Relaxed structures from a DFT study of a vacancy of Si next to interstitial O in Si3N4 (P63/m)

They can include metastable forms and reference structures, such as a clean host or a free molecule. Learned potentials proposed many of the starting structures, and made any amorphous part.

A periodic cell (N96OSi71, charge -3, net moment 1 μB), relaxed in HSE06:
168
Lattice="0 -13.1593 0 11.3963 -6.5797 0 -3.7988 6.5797 11.6104" pbc="T T T"
N 8.507 -15.261 0.727
Si 5.385 -14.704 0.732
Si 10.034 -14.361 0.725
N 5.264 -12.987 0.731
N 1.351 -11.248 0.727
N 8.986 -11.168 0.726
Si 7.392 -10.485 0.729
Si -0.184 -10.406 0.723
N -0.115 -8.791 0.722
N 4.832 -8.804 0.728
N 7.598 -8.771 0.725
Si 9.181 -8.091 0.722
Si 6.181 -7.759 0.728
O 2.84 -6.671 0.727
N 8.991 -6.376 0.721
N 1.602 -6.225 0.728
N 5.158 -4.607 0.727
Si 3.567 -3.904 0.727
N 1.02 -2.163 0.725
N 3.786 -2.19 0.731
Si 2.42 -1.123 0.727
N 10.386 -17.596 2.181
Si 7.79 -15.828 2.17
N 6.188 -15.167 2.198
N 2.404 -13.352 2.184
N 9.971 -13.353 2.178
Si 5.201 -12.028 2.175
Si 2.22 -11.583 2.17
Si 9.801 -11.649 2.18
N 3.845 -11.015 2.175
N 6.612 -11.014 2.179
Si 3.965 -9.267 2.189
N 10.032 -8.536 2.167
N 6.185 -6.791 2.179
Si 1.384 -5.398 2.249
Si 8.988 -5.418 2.169
Si 6 -5.07 2.174
N -0.006 -4.381 2.182
N 7.59 -4.391 2.176
N 2.765 -4.347 2.211
Si 0.216 -2.665 2.175
N 2.43 -8.789 2.356
N 8.6 -15.322 3.622
Si 5.384 -14.684 3.642
Si 10.031 -14.32 3.611
N 5.234 -12.966 3.639
N 1.348 -11.247 3.646
N 8.978 -11.177 3.635
Si -0.209 -10.488 3.612
Si 7.388 -10.484 3.63
N 4.879 -8.801 3.647
N 7.615 -8.772 3.618
Si 1.612 -8.156 3.586
Si 9.195 -8.093 3.618
Si 6.221 -7.747 3.629
N 8.991 -6.376 3.623
N 5.167 -4.614 3.633
Si 3.59 -3.893 3.648
N 1.017 -2.167 3.631
Si 2.417 -1.137 3.625
N -0.016 -8.782 3.687
N 1.409 -6.387 3.651
N 3.794 -2.184 3.662
Si 5.173 -12.001 5.076
Si 2.203 -11.645 5.077
N 3.793 -10.968 5.085
N 6.587 -10.998 5.08
Si 3.991 -9.239 5.06
N 2.423 -8.528 5.128
N -1.415 -6.785 5.076
N 6.191 -6.784 5.081
Si 1.38 -5.444 5.093
Si 8.975 -5.424 5.068
Si -1.588 -5.063 5.081
Si 6.008 -5.066 5.079
N 0.005 -4.388 5.085
N 2.782 -4.41 5.095
N 7.594 -4.384 5.075
Si 0.214 -2.672 5.086
Si 7.812 -2.671 5.072
N -1.366 -1.962 5.062
N 6.223 -1.978 5.092
N 2.401 -0.211 5.092
N -1.025 2.17 5.078
N 8.618 -15.333 6.527
N 5.204 -12.957 6.528
N 1.366 -11.204 6.535
N 8.97 -11.192 6.528
Si -0.214 -10.488 6.52
Si 7.385 -10.487 6.532
N -0.001 -8.776 6.549
N 4.815 -8.759 6.534
N 7.594 -8.774 6.499
Si 1.592 -8.097 6.544
Si 9.187 -8.097 6.515
Si -1.372 -7.733 6.525
Si 6.212 -7.74 6.532
N 8.99 -6.373 6.511
N 5.176 -4.611 6.532
Si 3.588 -3.913 6.543
N 1.021 -2.181 6.536
N 3.802 -2.199 6.547
Si 5.389 -1.519 6.536
Si 2.417 -1.161 6.538
N 1.396 -6.371 6.555
N -1.377 -1.946 7.932
Si 5.177 -12.005 7.981
N 3.796 -10.968 7.983
N 6.576 -10.993 7.974
Si 4.01 -9.25 7.985
N 2.422 -8.558 7.995
N -1.403 -6.786 7.973
N 6.179 -6.787 7.983
Si 1.37 -5.418 8
Si -1.597 -5.06 7.988
Si 6.012 -5.068 7.984
N -0.007 -4.382 7.989
N 2.789 -4.418 7.99
N 7.603 -4.39 7.976
Si 0.191 -2.656 8.009
Si 7.817 -2.676 7.979
N 6.235 -1.965 7.982
N 2.4 -0.207 7.986
Si -2.415 1.134 7.973
Si 2.207 1.514 7.983
N -1.022 2.173 7.972
Si 7.387 -10.489 9.444
N -0.006 -8.762 9.415
N 7.581 -8.783 9.368
N 4.802 -8.747 9.441
Si 1.585 -8.104 9.434
Si -1.38 -7.714 9.439
Si 6.228 -7.744 9.449
N 1.432 -6.384 9.437
N -2.452 -4.665 9.419
N 5.181 -4.597 9.427
Si 3.591 -3.905 9.44
N 1.081 -2.219 9.421
N 3.819 -2.194 9.438
Si 5.398 -1.514 9.435
Si 2.424 -1.168 9.438
N -2.391 0.192 9.414
N 5.197 0.202 9.427
N 1.366 1.963 9.431
Si -0.21 2.688 9.417
N -2.782 4.414 9.43
Si -2.189 -1.577 9.475
N -1.369 -2.21 10.704
Si -2.414 1.181 10.816
Si 5.189 -11.998 10.883
N 3.791 -10.972 10.883
N 6.587 -11.017 10.876
Si 3.991 -9.249 10.892
N 2.389 -8.587 10.878
N -1.397 -6.771 10.881
N 6.171 -6.774 10.882
Si 1.401 -5.448 10.898
Si 6.003 -5.07 10.884
Si -1.579 -5.002 10.894
N 0.046 -4.434 10.896
N 2.813 -4.434 10.888
N 7.592 -4.382 10.88
Si 0.166 -2.686 10.879
Si 7.814 -2.666 10.887
N 6.233 -1.957 10.885
N 2.388 -0.212 10.887
Si 2.201 1.509 10.888
N -1.034 2.233 10.855

A periodic cell (N96OSi71, charge -3, net moment 1 μB), relaxed in DD-r2SCAN (24.8% exact exchange):
168
Lattice="0 -13.1054 0 11.3496 -6.5527 0 -3.7832 6.5527 11.5686" pbc="T T T"
N 8.468 -15.198 0.724
Si 5.36 -14.638 0.729
Si 9.991 -14.301 0.722
N 5.237 -12.928 0.728
N 1.346 -11.201 0.724
N 8.949 -11.122 0.723
Si -0.183 -10.364 0.72
Si 7.362 -10.441 0.726
N -0.121 -8.757 0.719
N 4.809 -8.768 0.725
N 7.564 -8.734 0.722
Si 9.14 -8.054 0.719
Si 6.152 -7.727 0.725
O 2.832 -6.637 0.724
N 8.951 -6.346 0.718
N 1.59 -6.198 0.725
N 5.136 -4.588 0.724
Si 3.553 -3.885 0.724
N 1.011 -2.155 0.723
N 3.769 -2.178 0.728
Si 2.405 -1.121 0.724
N 10.343 -17.523 2.173
Si 7.753 -15.76 2.162
N 6.158 -15.1 2.189
N 2.39 -13.301 2.176
N 9.928 -13.299 2.171
Si 5.177 -11.973 2.167
Si 9.759 -11.602 2.171
Si 2.209 -11.542 2.162
N 3.824 -10.968 2.168
N 6.583 -10.965 2.172
Si 3.943 -9.225 2.179
N 9.986 -8.499 2.16
N 6.156 -6.764 2.17
Si 1.378 -5.375 2.239
Si 8.95 -5.392 2.161
Si 5.974 -5.05 2.166
N -0.007 -4.363 2.173
N 7.556 -4.371 2.168
N 2.754 -4.327 2.202
Si 0.209 -2.654 2.167
N 2.42 -8.734 2.344
N 8.561 -15.259 3.609
Si 5.358 -14.619 3.629
Si 9.985 -14.262 3.598
N 5.208 -12.908 3.625
N 1.344 -11.197 3.631
N 8.941 -11.13 3.622
Si -0.208 -10.444 3.599
Si 7.358 -10.44 3.616
N 4.854 -8.765 3.634
N 7.581 -8.735 3.605
Si 1.6 -8.115 3.571
Si 9.153 -8.056 3.605
Si 6.19 -7.717 3.615
N 1.4 -6.354 3.638
N 8.951 -6.346 3.61
N 5.145 -4.594 3.62
Si 3.575 -3.877 3.633
N 1.008 -2.159 3.618
N 3.776 -2.174 3.648
Si 2.403 -1.134 3.613
N -0.019 -8.745 3.673
Si 3.97 -9.199 5.042
Si 8.937 -5.398 5.05
N -1.365 -1.951 5.045
Si 5.151 -11.948 5.058
Si 2.193 -11.597 5.058
N 6.559 -10.95 5.062
N 3.775 -10.921 5.066
N 2.408 -8.491 5.108
N -1.412 -6.757 5.058
N 6.162 -6.758 5.062
Si 1.373 -5.417 5.075
Si -1.583 -5.043 5.062
Si 5.982 -5.046 5.06
N 0.002 -4.368 5.067
N 2.769 -4.389 5.077
N 7.56 -4.364 5.056
Si 0.207 -2.659 5.068
Si 7.775 -2.658 5.054
N 6.192 -1.967 5.073
N 2.388 -0.211 5.073
N -1.021 2.164 5.06
N 8.578 -15.269 6.503
N 5.179 -12.9 6.505
N 1.36 -11.157 6.511
N 8.932 -11.146 6.505
Si -0.213 -10.443 6.496
Si 7.355 -10.443 6.509
N -0.004 -8.738 6.524
N 4.79 -8.723 6.511
N 7.56 -8.736 6.476
Si 1.582 -8.06 6.518
Si 9.146 -8.06 6.493
Si -1.371 -7.701 6.501
Si 6.182 -7.709 6.508
N 1.387 -6.341 6.531
N 8.95 -6.342 6.488
N 5.154 -4.591 6.508
Si 3.574 -3.895 6.519
N 1.012 -2.171 6.511
N 3.784 -2.188 6.523
Si 5.363 -1.509 6.512
Si 2.402 -1.157 6.515
N 6.548 -10.946 7.946
N -1.401 -6.759 7.944
N 7.569 -4.369 7.946
N -1.376 -1.935 7.905
Si -2.407 1.134 7.943
N -1.018 2.167 7.943
Si 5.155 -11.952 7.952
N 3.777 -10.921 7.954
Si 3.988 -9.21 7.956
N 2.407 -8.519 7.965
N 6.151 -6.76 7.953
Si 1.363 -5.392 7.97
Si -1.592 -5.04 7.959
Si 5.985 -5.048 7.955
N -0.01 -4.363 7.96
N 2.777 -4.397 7.961
Si 7.779 -2.663 7.95
Si 0.185 -2.643 7.98
N 6.204 -1.954 7.953
N 2.387 -0.207 7.957
Si 2.197 1.507 7.954
N 7.546 -8.745 9.335
Si 7.357 -10.445 9.41
N -0.008 -8.725 9.381
N 4.777 -8.711 9.406
Si 1.575 -8.066 9.4
Si -1.379 -7.684 9.404
Si 6.198 -7.712 9.414
N 1.422 -6.353 9.402
N -2.44 -4.642 9.386
N 5.16 -4.577 9.393
Si 3.577 -3.888 9.406
N 1.072 -2.21 9.386
N 3.8 -2.183 9.404
Si -2.185 -1.563 9.443
Si 5.372 -1.504 9.401
Si 2.409 -1.164 9.404
N -2.385 0.198 9.38
N 5.172 0.205 9.393
N 1.36 1.956 9.396
Si -0.209 2.678 9.384
N -2.775 4.395 9.396
N -1.363 -2.182 10.668
Si 5.167 -11.946 10.844
N 6.56 -10.971 10.836
N 3.773 -10.925 10.844
N 2.375 -8.547 10.838
N -1.394 -6.746 10.841
N 6.143 -6.747 10.842
Si 5.977 -5.051 10.845
N 2.8 -4.412 10.849
N 7.559 -4.363 10.841
Si 0.159 -2.671 10.841
Si 7.777 -2.654 10.847
N 6.203 -1.947 10.846
N 2.376 -0.212 10.848
Si -2.404 1.177 10.779
Si 2.191 1.502 10.849
N -1.029 2.226 10.816
Si 3.97 -9.208 10.853
Si 1.393 -5.42 10.858
Si -1.575 -4.988 10.855
N 0.04 -4.413 10.856

A periodic cell (N96OSi71, charge -3, net moment 1 μB), relaxed in r2SCAN:
168
Lattice="0 -13.173 0 11.4081 -6.5865 0 -3.8027 6.5865 11.6245" pbc="T T T"
N 8.517 -15.278 0.728
Si 5.387 -14.714 0.732
Si 10.046 -14.373 0.725
N 5.263 -12.995 0.732
N 1.352 -11.259 0.728
N 8.994 -11.18 0.727
Si 7.399 -10.495 0.729
Si -0.182 -10.416 0.724
N -0.113 -8.798 0.723
N 4.833 -8.812 0.729
N 7.603 -8.778 0.725
Si 9.187 -8.095 0.723
Si 6.183 -7.766 0.728
O 2.846 -6.683 0.728
N 8.999 -6.379 0.722
N 1.581 -6.237 0.728
N 5.164 -4.611 0.727
Si 3.571 -3.91 0.728
N 1.016 -2.165 0.726
N 3.789 -2.192 0.731
Si 2.419 -1.129 0.727
N 10.397 -17.612 2.183
Si 7.795 -15.842 2.172
N 6.192 -15.177 2.2
N 2.403 -13.369 2.186
N 9.979 -13.367 2.181
Si 5.203 -12.034 2.177
Si 9.81 -11.661 2.182
Si 2.22 -11.603 2.172
N 3.843 -11.022 2.178
N 6.616 -11.022 2.182
Si 3.962 -9.27 2.189
N 10.038 -8.542 2.17
N 6.188 -6.799 2.181
Si 1.384 -5.405 2.246
Si 8.997 -5.42 2.172
Si 6.005 -5.077 2.177
N -0.008 -4.384 2.185
N 2.767 -4.351 2.212
N 7.596 -4.394 2.179
Si 0.21 -2.667 2.177
N 2.428 -8.781 2.349
N 8.605 -15.337 3.627
Si 5.386 -14.694 3.646
Si 10.037 -14.335 3.616
N 5.235 -12.975 3.642
N 1.35 -11.255 3.648
N 8.986 -11.188 3.639
Si -0.209 -10.497 3.617
Si 7.396 -10.494 3.633
N 7.62 -8.78 3.623
Si 1.61 -8.156 3.586
Si 9.201 -8.097 3.622
Si 6.222 -7.756 3.633
N 8.999 -6.378 3.628
N 5.171 -4.618 3.637
Si 3.593 -3.898 3.65
N 1.014 -2.169 3.635
Si 2.416 -1.14 3.63
N -0.018 -8.789 3.688
N 4.878 -8.808 3.652
N 1.408 -6.388 3.655
N 3.796 -2.185 3.665
Si 5.178 -12.01 5.082
Si 2.204 -11.657 5.082
N 3.795 -10.977 5.091
N 6.593 -11.007 5.086
Si 3.991 -9.246 5.067
N 2.421 -8.535 5.131
N -1.419 -6.791 5.083
N 6.194 -6.792 5.087
Si 1.381 -5.446 5.098
Si 8.984 -5.426 5.075
Si -1.592 -5.068 5.087
Si 6.012 -5.072 5.084
N 0.002 -4.39 5.091
N 2.784 -4.412 5.101
N 7.6 -4.386 5.081
Si 0.208 -2.672 5.092
Si 7.815 -2.671 5.078
N -1.372 -1.961 5.069
N 6.225 -1.976 5.097
N 2.4 -0.211 5.097
N -1.026 2.175 5.085
N 8.622 -15.347 6.534
N 5.207 -12.966 6.536
N 1.366 -11.214 6.542
N 8.978 -11.204 6.537
Si -0.214 -10.497 6.529
Si 7.393 -10.496 6.54
N 4.815 -8.767 6.542
N 7.6 -8.781 6.509
Si 1.591 -8.101 6.549
Si 9.194 -8.101 6.525
Si -1.378 -7.741 6.533
Si 6.215 -7.748 6.54
N 8.997 -6.375 6.52
N 5.18 -4.615 6.54
Si 3.592 -3.915 6.55
N 1.017 -2.181 6.542
Si 5.391 -1.516 6.544
Si 2.415 -1.162 6.546
N -0.003 -8.783 6.555
N 1.395 -6.374 6.562
N 3.803 -2.199 6.554
N -1.383 -1.946 7.944
Si 5.182 -12.013 7.99
N 3.797 -10.977 7.992
N 6.582 -11.002 7.984
Si 4.009 -9.257 7.995
N 2.42 -8.563 8.003
N -1.408 -6.793 7.983
N 6.183 -6.794 7.992
Si 1.371 -5.421 8.008
Si -1.6 -5.066 7.998
Si 6.016 -5.073 7.993
N -0.01 -4.385 7.998
N 2.791 -4.42 7.999
N 7.608 -4.392 7.985
Si 0.187 -2.656 8.017
Si 7.819 -2.676 7.989
N 6.237 -1.963 7.991
N 2.4 -0.208 7.995
Si -2.419 1.139 7.984
Si 2.208 1.515 7.992
N -1.023 2.178 7.982
N -0.008 -8.77 9.427
N 7.586 -8.79 9.383
Si 1.583 -8.107 9.445
Si -1.385 -7.724 9.45
N 1.429 -6.386 9.447
N -2.454 -4.666 9.432
N 5.185 -4.601 9.438
N 1.076 -2.219 9.432
N 3.82 -2.194 9.449
Si 5.4 -1.511 9.446
Si 2.421 -1.169 9.449
N -2.396 0.198 9.426
N 5.2 0.206 9.438
N 1.367 1.965 9.442
Si -0.211 2.69 9.43
N -2.79 4.42 9.441
Si 7.395 -10.498 9.455
N 4.803 -8.755 9.452
Si 6.23 -7.751 9.46
Si 3.595 -3.908 9.451
Si -2.195 -1.57 9.49
N -1.376 -2.194 10.727
Si -2.417 1.181 10.835
Si 5.194 -12.007 10.897
N 3.793 -10.981 10.896
N 6.594 -11.026 10.889
Si 3.992 -9.256 10.906
N 2.389 -8.59 10.891
N -1.401 -6.781 10.894
N 6.174 -6.781 10.894
Si 1.399 -5.447 10.911
Si 6.008 -5.076 10.897
Si -1.583 -5.015 10.907
N 0.04 -4.434 10.908
N 2.813 -4.435 10.901
N 7.598 -4.385 10.892
Si 0.158 -2.682 10.894
Si 7.817 -2.668 10.9
N 6.235 -1.956 10.898
N 2.388 -0.213 10.9
Si 2.202 1.51 10.901
N -1.036 2.235 10.869
